Relaxed structures from a DFT study of Tl on B's site at the coherent twin boundary on (111) in BN (F-43m)

They can include metastable forms and reference structures, such as a clean host or a free molecule. Learned potentials proposed many of the starting structures, and made any amorphous part.

A guest at one site (B191N192Tl), relaxed in r2SCAN:
384
Lattice="7.6573 -4.4209 0 0 8.8419 0 0 0 33.382" pbc="T T T"
N 2.552 -0.359 1.401
N 0.966 2.389 1.401
N 4.139 2.389 1.401
N 6.317 -2.192 1.534
N 0.014 0.008 1.529
N 5.091 0.008 1.529
N 7.609 0.046 1.534
N 6.446 2.229 1.534
N 2.552 4.404 1.529
N 5.153 4.467 1.534
N 1.26 6.566 1.534
N 3.845 6.566 1.534
B 7.574 -2.91 2.038
B 3.838 -0.828 2.038
B 5.188 1.511 2.038
B 1.203 3.737 2.038
B 3.902 3.737 2.038
B 1.267 8.014 2.038
B 5.105 -2.947 2.06
B 6.355 -0.722 2.061
Tl 2.552 1.473 2.089
B 6.408 3.699 2.061
B 0 5.894 2.06
B 2.552 5.864 2.061
N 5.105 -2.947 3.642
N 1.283 -0.742 3.641
N 3.822 -0.742 3.641
N 6.373 -0.732 3.637
N 0 1.482 3.641
N 5.105 1.482 3.641
N 1.269 3.68 3.641
N 3.836 3.68 3.641
N 6.389 3.689 3.637
N 0 5.894 3.642
N 2.552 5.885 3.637
N 2.552 1.473 4.042
B 6.381 -3.682 4.166
B 5.103 -1.475 4.166
B 7.652 -1.471 4.166
B 6.381 0.739 4.166
B 5.11 2.95 4.166
B 1.275 5.157 4.166
B 3.83 5.157 4.166
B 0.002 7.367 4.166
B 2.552 7.362 4.166
B 1.256 0.725 4.266
B 3.849 0.725 4.266
B 2.552 2.97 4.266
N 5.109 -1.476 5.738
N 7.656 -1.473 5.738
N 6.385 0.734 5.738
N 5.106 2.948 5.738
N 7.654 2.945 5.738
N 1.276 5.162 5.738
N 3.828 5.162 5.738
N 6.378 5.155 5.738
N 2.552 7.367 5.738
N 1.241 0.716 5.804
N 3.864 0.716 5.804
N 2.552 2.988 5.804
B 3.831 -2.21 6.258
B 6.381 -2.213 6.258
B 2.552 -0.011 6.289
B 5.122 -0.01 6.288
B 1.267 2.216 6.289
B 3.838 2.216 6.289
B 6.381 2.208 6.258
B 0.002 4.422 6.258
B 2.552 4.44 6.288
B 5.103 4.422 6.258
B 7.64 4.411 6.288
B 1.274 6.632 6.258
N 3.83 -2.209 7.825
N 6.382 -2.213 7.825
N 2.552 -0.005 7.839
N 5.116 -0.007 7.841
N 1.272 2.212 7.839
N 3.833 2.212 7.839
N 6.38 2.208 7.825
N 0.002 4.421 7.825
N 2.552 4.434 7.841
N 5.103 4.421 7.825
N 7.646 4.414 7.841
N 1.275 6.633 7.825
B 5.105 -2.947 8.349
B 0 5.894 8.349
B 7.653 -2.95 8.357
B 3.833 -0.74 8.357
B 6.386 -0.74 8.356
B 2.552 1.473 8.358
B 5.11 1.471 8.357
B 1.276 3.689 8.357
B 3.829 3.689 8.357
B 6.376 3.681 8.356
B 2.552 5.9 8.356
B 1.272 8.102 8.357
N 5.105 -2.948 9.924
N 7.656 -2.948 9.928
N 3.83 -0.738 9.928
N 6.384 -0.739 9.928
N 2.552 1.473 9.928
N 5.106 1.473 9.928
N 1.276 3.686 9.928
N 3.829 3.686 9.928
N 6.378 3.682 9.928
N 0 5.894 9.924
N 2.552 5.898 9.928
N 1.275 8.104 9.928
B 3.829 -2.21 10.449
B 6.381 -2.211 10.449
B 2.552 -0.001 10.449
B 5.107 -0.001 10.449
B 1.276 2.211 10.449
B 3.829 2.211 10.449
B 6.381 2.21 10.449
B 0.001 4.421 10.449
B 2.552 4.423 10.449
B 5.104 4.421 10.449
B 7.655 4.42 10.449
B 1.276 6.631 10.449
N 3.829 -2.211 12.007
N 6.381 -2.211 12.007
N -0.001 -0.001 12.007
N 2.552 0 12.006
N 5.105 -0.001 12.007
N 1.276 2.21 12.006
N 3.829 2.21 12.006
N 6.381 2.21 12.007
N 0 4.421 12.007
N 2.552 4.421 12.007
N 5.105 4.421 12.007
N 1.276 6.631 12.007
B 6.381 -3.684 12.526
B 2.552 -1.474 12.525
B 5.105 -1.474 12.526
B 1.276 0.736 12.525
B 3.829 0.736 12.525
B 6.381 0.737 12.526
B 0 2.947 12.525
B 2.552 2.947 12.525
B 5.105 2.947 12.525
B 1.276 5.158 12.526
B 3.829 5.158 12.526
B 0 7.368 12.526
N 6.381 -3.684 14.085
N 2.552 -1.474 14.084
N 5.105 -1.474 14.085
N 1.276 0.737 14.084
N 3.829 0.737 14.084
N 6.381 0.737 14.085
N 0 2.947 14.084
N 2.552 2.947 14.084
N 5.105 2.947 14.084
N 1.276 5.158 14.085
N 3.829 5.158 14.085
N 0 7.368 14.085
B 5.105 -2.948 14.603
B 1.276 -0.737 14.603
B 3.829 -0.737 14.603
B 6.381 -0.737 14.603
B 0 1.473 14.603
B 2.552 1.473 14.603
B 5.105 1.473 14.603
B 1.276 3.684 14.603
B 3.829 3.684 14.603
B 6.381 3.684 14.603
B 0 5.894 14.603
B 2.552 5.894 14.603
N 5.105 -2.948 16.162
N 1.276 -0.737 16.162
N 3.829 -0.737 16.162
N 6.381 -0.737 16.162
N 0 1.473 16.162
N 2.552 1.473 16.162
N 5.105 1.473 16.162
N 1.276 3.684 16.162
N 3.829 3.684 16.162
N 6.381 3.684 16.162
N 0 5.894 16.162
N 2.552 5.894 16.162
B 3.829 -2.211 16.681
B 6.381 -2.211 16.681
B 0 0 16.681
B 2.552 0 16.681
B 5.105 0 16.681
B 1.276 2.21 16.681
B 3.829 2.21 16.681
B 6.381 2.21 16.681
B 0 4.421 16.681
B 2.552 4.421 16.681
B 5.105 4.421 16.681
B 1.276 6.631 16.681
N 3.829 -2.211 18.24
N 6.381 -2.211 18.24
N 0 0 18.24
N 2.552 0 18.24
N 5.105 0 18.24
N 1.276 2.21 18.24
N 3.829 2.21 18.24
N 6.381 2.21 18.24
N 0 4.421 18.24
N 2.552 4.421 18.24
N 5.105 4.421 18.24
N 1.276 6.631 18.24
B 6.381 -3.684 18.758
B 2.552 -1.474 18.758
B 5.105 -1.474 18.758
B 1.276 0.737 18.758
B 3.829 0.737 18.758
B 6.381 0.737 18.758
B 0 2.947 18.758
B 2.552 2.947 18.758
B 5.105 2.947 18.758
B 1.276 5.158 18.758
B 3.829 5.158 18.758
B 0 7.368 18.758
N 6.381 -3.684 20.317
N 2.552 -1.474 20.317
N 5.105 -1.474 20.317
N 1.276 0.737 20.317
N 3.829 0.737 20.317
N 6.381 0.737 20.317
N 0 2.947 20.317
N 2.552 2.947 20.317
N 5.105 2.947 20.317
N 1.276 5.158 20.317
N 3.829 5.158 20.317
N 0 7.368 20.317
B 5.105 -2.948 20.836
B 1.276 -0.737 20.836
B 3.829 -0.737 20.836
B 6.381 -0.737 20.836
B 0 1.473 20.836
B 2.552 1.473 20.836
B 5.105 1.473 20.836
B 1.276 3.684 20.836
B 3.829 3.684 20.836
B 6.381 3.684 20.836
B 0 5.894 20.836
B 2.552 5.894 20.836
N 5.105 -2.947 22.395
N 1.276 -0.737 22.395
N 3.829 -0.737 22.395
N 6.381 -0.737 22.395
N 0 1.473 22.395
N 2.552 1.473 22.395
N 5.105 1.473 22.395
N 1.276 3.684 22.395
N 3.829 3.684 22.395
N 6.381 3.684 22.395
N 0 5.894 22.395
N 2.552 5.894 22.395
B 3.829 -2.211 22.914
B 6.381 -2.211 22.914
B 0 0 22.914
B 2.552 0 22.913
B 5.105 0 22.914
B 1.276 2.21 22.913
B 3.829 2.21 22.913
B 6.381 2.21 22.914
B 0 4.421 22.914
B 2.552 4.421 22.914
B 5.105 4.421 22.914
B 1.276 6.631 22.914
N 3.829 -2.211 24.472
N 6.381 -2.211 24.472
N 0 0 24.472
N 2.552 0 24.472
N 5.105 0 24.472
N 1.276 2.21 24.472
N 3.829 2.21 24.472
N 6.381 2.21 24.472
N 0 4.421 24.472
N 2.552 4.421 24.472
N 5.105 4.421 24.472
N 1.276 6.631 24.472
B 6.381 -3.684 24.995
B 2.552 -1.474 24.996
B 5.105 -1.474 24.995
B 1.277 0.737 24.995
B 3.828 0.737 24.995
B 6.381 0.737 24.995
B 0 2.947 24.996
B 2.552 2.947 24.995
B 5.105 2.947 24.996
B 1.276 5.158 24.995
B 3.829 5.158 24.995
B 0 7.368 24.995
N 6.381 -3.684 26.567
N 2.552 -1.474 26.568
N 5.105 -1.474 26.567
N 1.277 0.737 26.566
N 3.828 0.737 26.566
N 6.381 0.737 26.567
N 0 2.947 26.568
N 2.552 2.947 26.566
N 5.105 2.947 26.568
N 1.276 5.157 26.567
N 3.829 5.157 26.567
N 0 7.368 26.567
B 3.829 -2.211 27.089
B 6.381 -2.211 27.089
B 0.001 0.001 27.087
B 2.552 0 27.089
B 5.104 0.001 27.087
B 1.277 2.21 27.089
B 3.828 2.21 27.089
B 6.381 2.21 27.089
B 0 4.421 27.089
B 2.552 4.419 27.087
B 5.105 4.421 27.089
B 1.276 6.631 27.089
N 6.38 -2.21 28.647
N 0.003 0.001 28.643
N 2.552 0 28.648
N 5.102 0.001 28.643
N 7.656 0 28.647
N 1.277 2.21 28.648
N 3.828 2.21 28.648
N 6.382 2.211 28.647
N 2.552 4.418 28.643
N 5.106 4.421 28.647
N 1.276 6.63 28.647
N 3.829 6.63 28.647
B 5.105 -2.947 29.167
B 1.277 -0.737 29.165
B 3.828 -0.737 29.165
B 6.375 -0.734 29.162
B 0.001 1.474 29.165
B 2.552 1.473 29.169
B 5.104 1.474 29.165
B 1.276 3.683 29.165
B 3.829 3.683 29.165
B 6.387 3.687 29.162
B 0 5.894 29.167
B 2.552 5.888 29.162
N 5.105 -2.947 30.73
N 1.278 -0.739 30.725
N 3.827 -0.739 30.725
N 6.369 -0.73 30.716
N -0.001 1.476 30.725
N 2.552 1.474 30.734
N 5.106 1.476 30.725
N 1.274 3.683 30.725
N 3.831 3.683 30.725
N 6.393 3.691 30.716
N 0 5.894 30.73
N 2.552 5.88 30.716
B 6.386 -3.679 31.246
B 5.098 -1.472 31.246
B 7.637 -1.462 31.227
B 6.376 0.742 31.246
B 5.125 2.959 31.227
B 1.274 5.151 31.246
B 3.83 5.151 31.246
B 2.552 7.345 31.227
B 0.007 7.37 31.246
B 1.276 0.736 31.251
B 3.829 0.736 31.251
B 2.552 2.948 31.251
N 6.388 -3.673 32.814
N 5.092 -1.473 32.814
N 7.615 -1.449 32.762
N 1.273 0.735 32.82
N 3.832 0.735 32.82
N 6.374 0.748 32.814
N 2.552 2.951 32.82
N 5.148 2.972 32.762
N 1.27 5.146 32.814
N 3.835 5.146 32.814
N 2.552 7.319 32.762
N 0.013 7.369 32.814
B 6.358 -2.199 33.331
B 2.552 -0.08 33.293
B 0.005 0.003 33.342
B 5.1 0.003 33.342
B 7.636 0.013 33.331
B 6.404 2.222 33.331
B 1.207 2.25 33.293
B 3.898 2.25 33.293
B 2.552 4.415 33.342
B 5.127 4.434 33.331
B 1.275 6.606 33.331
B 3.83 6.606 33.331

A guest at one site (B191N192Tl), relaxed in r2SCAN:
384
Lattice="7.6573 -4.4209 0 0 8.8419 0 0 0 33.382" pbc="T T T"
Tl 0 0 0.005
N 3.821 -2.206 1.553
N 6.374 -2.214 1.557
N 2.553 0.009 1.557
N 5.105 0 1.558
N 1.284 2.207 1.557
N 3.837 2.215 1.553
N 6.388 2.206 1.557
N 0 4.412 1.553
N 2.553 4.421 1.558
N 5.105 4.43 1.557
N 1.269 6.627 1.557
N 0 0 1.958
B 5.1 -2.944 2.082
B 3.829 -0.735 2.082
B 6.38 -0.737 2.082
B 2.558 1.477 2.082
B 5.107 1.473 2.082
B 1.278 3.684 2.082
B 3.829 3.686 2.082
B 0 5.889 2.082
B 2.551 5.894 2.082
B 1.297 -0.748 2.182
B 0 1.497 2.182
B 6.361 3.673 2.182
N 5.104 -2.946 3.654
N 1.311 -0.757 3.72
N 3.832 -0.739 3.654
N 6.382 -0.732 3.654
N 0 1.514 3.72
N 2.554 1.475 3.654
N 5.101 1.472 3.654
N 1.276 3.689 3.654
N 3.825 3.682 3.654
N 6.346 3.664 3.72
N 0 5.894 3.654
N 2.556 5.893 3.654
B 6.372 -3.678 4.205
B 2.57 -1.483 4.204
B 5.107 -1.472 4.174
B 1.286 0.743 4.205
B 3.829 0.734 4.174
B 6.379 0.738 4.174
B 2.55 2.949 4.174
B 5.088 2.938 4.204
B 0 2.967 4.204
B 1.279 5.159 4.174
B 3.829 5.155 4.174
B 0 7.358 4.205
N 5.107 -1.473 5.741
N 3.828 0.735 5.741
N 6.38 0.739 5.741
N 2.551 2.948 5.741
N 1.278 5.16 5.741
N 3.83 5.156 5.741
N 6.377 -3.681 5.756
N 2.564 -1.48 5.758
N 1.28 0.74 5.756
N 5.094 2.941 5.758
N 0 2.961 5.758
N 0 7.364 5.756
B 3.834 -2.213 6.268
B 6.381 -2.205 6.269
B 0 0.001 6.27
B 2.557 -0.002 6.269
B 5.105 0.001 6.26
B 1.277 2.216 6.269
B 3.824 2.208 6.268
B 6.377 2.208 6.269
B 0 4.427 6.268
B 2.553 4.421 6.26
B 5.101 4.419 6.269
B 1.281 6.629 6.269
N 3.833 -2.212 7.826
N 6.381 -2.208 7.827
N 0 0.001 7.826
N 2.554 0 7.827
N 5.105 0.001 7.822
N 1.277 2.213 7.827
N 3.825 2.209 7.826
N 6.38 2.21 7.827
N 0 4.426 7.826
N 2.553 4.422 7.822
N 5.103 4.421 7.827
N 1.278 6.631 7.827
B 1.278 -0.737 8.349
B 3.83 -0.737 8.348
B 6.381 -0.734 8.348
B 0 1.475 8.349
B 5.104 1.473 8.348
B 1.276 3.687 8.348
B 3.827 3.684 8.348
B 6.38 3.684 8.349
B 2.554 5.894 8.348
B 5.106 -2.947 8.35
B 2.552 1.474 8.35
B 0 5.896 8.35
N 5.106 -2.947 9.921
N 1.277 -0.736 9.92
N 3.83 -0.736 9.92
N 6.381 -0.735 9.92
N 0 1.475 9.92
N 2.552 1.474 9.921
N 5.105 1.474 9.92
N 1.277 3.685 9.92
N 3.828 3.684 9.92
N 6.381 3.685 9.92
N 0 5.896 9.921
N 2.553 5.895 9.92
B 3.829 -2.21 10.442
B 6.381 -2.21 10.442
B 0 0.001 10.442
B 2.553 0 10.442
B 5.105 0.001 10.442
B 1.276 2.211 10.442
B 3.829 2.211 10.442
B 6.381 2.211 10.442
B 0 4.422 10.442
B 2.553 4.422 10.442
B 5.105 4.421 10.442
B 1.277 6.632 10.442
N 3.829 -2.21 12
N 6.381 -2.21 12
N 0 0.001 11.999
N 2.553 0.001 12
N 5.105 0.001 12
N 1.276 2.211 12
N 3.829 2.211 12
N 6.381 2.211 12
N 0 4.422 12
N 2.553 4.422 12
N 5.105 4.421 12
N 1.277 6.632 12
B 6.381 -3.683 12.519
B 2.553 -1.473 12.519
B 5.105 -1.473 12.519
B 1.276 0.738 12.519
B 3.829 0.737 12.519
B 6.381 0.737 12.519
B 0 2.948 12.519
B 2.553 2.948 12.519
B 5.105 2.948 12.519
B 1.277 5.158 12.519
B 3.829 5.158 12.519
B 0 7.369 12.519
N 6.381 -3.683 14.077
N 2.553 -1.473 14.078
N 5.105 -1.473 14.078
N 1.276 0.737 14.077
N 3.829 0.737 14.078
N 6.381 0.737 14.078
N 0 2.948 14.078
N 2.553 2.948 14.078
N 5.105 2.948 14.078
N 1.276 5.158 14.078
N 3.829 5.158 14.078
N 0 7.369 14.077
B 5.105 -2.947 14.596
B 1.276 -0.736 14.596
B 3.829 -0.736 14.596
B 6.381 -0.736 14.596
B 0 1.474 14.596
B 2.553 1.474 14.596
B 5.105 1.474 14.596
B 1.276 3.685 14.596
B 3.829 3.685 14.596
B 6.381 3.685 14.596
B 0 5.895 14.596
B 2.553 5.895 14.596
N 5.105 -2.947 16.155
N 1.276 -0.736 16.155
N 3.829 -0.736 16.155
N 6.381 -0.736 16.155
N 0 1.474 16.155
N 2.553 1.474 16.155
N 5.105 1.474 16.155
N 1.276 3.685 16.155
N 3.829 3.685 16.155
N 6.381 3.685 16.155
N 0 5.895 16.155
N 2.553 5.895 16.155
B 3.829 -2.21 16.674
B 6.381 -2.21 16.674
B 0 0.001 16.674
B 2.553 0.001 16.674
B 5.105 0.001 16.674
B 1.276 2.211 16.674
B 3.829 2.211 16.674
B 6.381 2.211 16.674
B 0 4.422 16.674
B 2.553 4.422 16.674
B 5.105 4.422 16.674
B 1.276 6.632 16.674
N 3.829 -2.21 18.233
N 6.381 -2.21 18.233
N 0 0.001 18.233
N 2.553 0.001 18.233
N 5.105 0.001 18.233
N 1.276 2.211 18.233
N 3.829 2.211 18.233
N 6.381 2.211 18.233
N 0 4.421 18.233
N 2.553 4.421 18.233
N 5.105 4.421 18.233
N 1.276 6.632 18.233
B 6.381 -3.684 18.752
B 2.553 -1.473 18.752
B 5.105 -1.473 18.752
B 1.276 0.737 18.752
B 3.829 0.737 18.752
B 6.381 0.737 18.752
B 0 2.948 18.752
B 2.553 2.948 18.752
B 5.105 2.948 18.752
B 1.276 5.158 18.752
B 3.829 5.158 18.752
B 0 7.369 18.752
N 6.381 -3.684 20.311
N 2.553 -1.473 20.311
N 5.105 -1.473 20.31
N 1.276 0.737 20.311
N 3.829 0.737 20.31
N 6.381 0.737 20.31
N 0 2.948 20.311
N 2.553 2.948 20.31
N 5.105 2.948 20.311
N 1.276 5.158 20.31
N 3.829 5.158 20.31
N 0 7.369 20.311
B 5.105 -2.947 20.829
B 1.276 -0.736 20.829
B 3.829 -0.736 20.829
B 6.381 -0.736 20.829
B 0 1.474 20.829
B 2.553 1.474 20.829
B 5.105 1.474 20.829
B 1.276 3.685 20.829
B 3.829 3.685 20.829
B 6.381 3.685 20.829
B 0 5.895 20.829
B 2.553 5.895 20.829
N 5.105 -2.947 22.388
N 1.276 -0.736 22.388
N 3.829 -0.736 22.388
N 6.381 -0.737 22.388
N 0 1.474 22.388
N 2.553 1.474 22.388
N 5.105 1.474 22.388
N 1.277 3.684 22.388
N 3.829 3.685 22.388
N 6.381 3.685 22.388
N 0 5.895 22.388
N 2.553 5.895 22.388
B 3.829 -2.21 22.907
B 6.381 -2.21 22.907
B 0 0 22.907
B 2.553 0.001 22.907
B 5.105 0 22.907
B 1.277 2.211 22.907
B 3.829 2.211 22.907
B 6.382 2.211 22.907
B 0 4.421 22.907
B 2.553 4.421 22.907
B 5.105 4.422 22.907
B 1.276 6.632 22.907
N 3.829 -2.21 24.465
N 6.381 -2.211 24.465
N 0 0 24.466
N 2.553 0.001 24.465
N 5.105 0 24.465
N 1.277 2.21 24.465
N 3.829 2.211 24.465
N 6.382 2.211 24.465
N 0 4.421 24.465
N 2.553 4.421 24.465
N 5.105 4.422 24.465
N 1.276 6.632 24.465
B 6.382 -3.684 24.989
B 2.552 -1.473 24.988
B 5.105 -1.473 24.989
B 1.276 0.737 24.989
B 3.829 0.737 24.989
B 6.381 0.737 24.989
B 0 2.946 24.988
B 2.553 2.948 24.989
B 5.106 2.948 24.988
B 1.277 5.158 24.989
B 3.829 5.158 24.989
B 0 7.369 24.989
N 6.382 -3.684 26.562
N 2.55 -1.472 26.557
N 5.104 -1.473 26.561
N 1.276 0.737 26.562
N 3.83 0.738 26.561
N 6.381 0.736 26.561
N 0 2.945 26.557
N 2.554 2.948 26.561
N 5.108 2.949 26.557
N 1.276 5.157 26.561
N 3.828 5.159 26.561
N 0 7.369 26.562
B 3.823 -2.207 27.079
B 6.381 -2.211 27.082
B 0 0 27.086
B 2.552 0 27.082
B 5.105 0 27.084
B 1.276 2.21 27.082
B 3.835 2.214 27.079
B 6.382 2.211 27.082
B 0 4.414 27.079
B 2.553 4.421 27.084
B 5.106 4.421 27.082
B 1.276 6.632 27.082
N 3.817 -2.203 28.632
N 6.379 -2.211 28.64
N 0 0 28.65
N 2.553 0.003 28.64
N 5.105 0 28.646
N 1.279 2.21 28.64
N 3.841 2.218 28.632
N 6.383 2.209 28.64
N 0 4.407 28.632
N 2.553 4.421 28.646
N 5.104 4.424 28.64
N 1.274 6.63 28.64
B 5.085 -2.936 29.143
B 2.573 1.485 29.143
B 0 5.872 29.143
B 1.277 -0.737 29.167
B 3.824 -0.732 29.162
B 6.38 -0.744 29.162
B 0 1.474 29.167
B 5.112 1.476 29.162
B 1.278 3.677 29.162
B 3.834 3.689 29.162
B 6.381 3.684 29.167
B 2.546 5.897 29.162
N 5.062 -2.923 30.678
N 1.28 -0.739 30.736
N 3.822 -0.726 30.73
N 6.375 -0.748 30.73
N 0 1.478 30.736
N 2.595 1.498 30.678
N 5.118 1.474 30.73
N 1.282 3.673 30.73
N 3.836 3.695 30.73
N 6.378 3.682 30.736
N 0 5.845 30.678
N 2.54 5.895 30.73
B 6.312 -3.644 31.21
B 5.083 -1.46 31.247
B 3.852 0.749 31.247
B 6.38 0.711 31.247
B 1.346 0.777 31.21
B 2.574 2.961 31.247
B 1.277 5.132 31.247
B 3.806 5.17 31.247
B 0 7.288 31.21
B 2.547 -1.47 31.258
B 0 2.941 31.258
B 5.11 2.95 31.258
N 6.071 -3.505 32.699
N 1.587 0.916 32.699
N 0 7.01 32.699
N 2.539 -1.465 32.827
N 5.057 -1.427 32.832
N 6.365 0.672 32.832
N 3.893 0.756 32.832
N 0 2.931 32.827
N 2.601 2.994 32.832
N 5.119 2.956 32.827
N 1.293 5.093 32.832
N 3.764 5.176 32.832
B 6.308 -2.157 33.336
B 2.636 0.037 33.336
B 6.372 2.12 33.336
B 1.35 2.264 33.336
B 5.022 4.458 33.336
B 1.286 6.541 33.336
B 3.802 -2.195 33.359
B 5.105 0 33.358
B 3.855 2.226 33.359
B 0 4.39 33.359
B 2.553 4.421 33.358
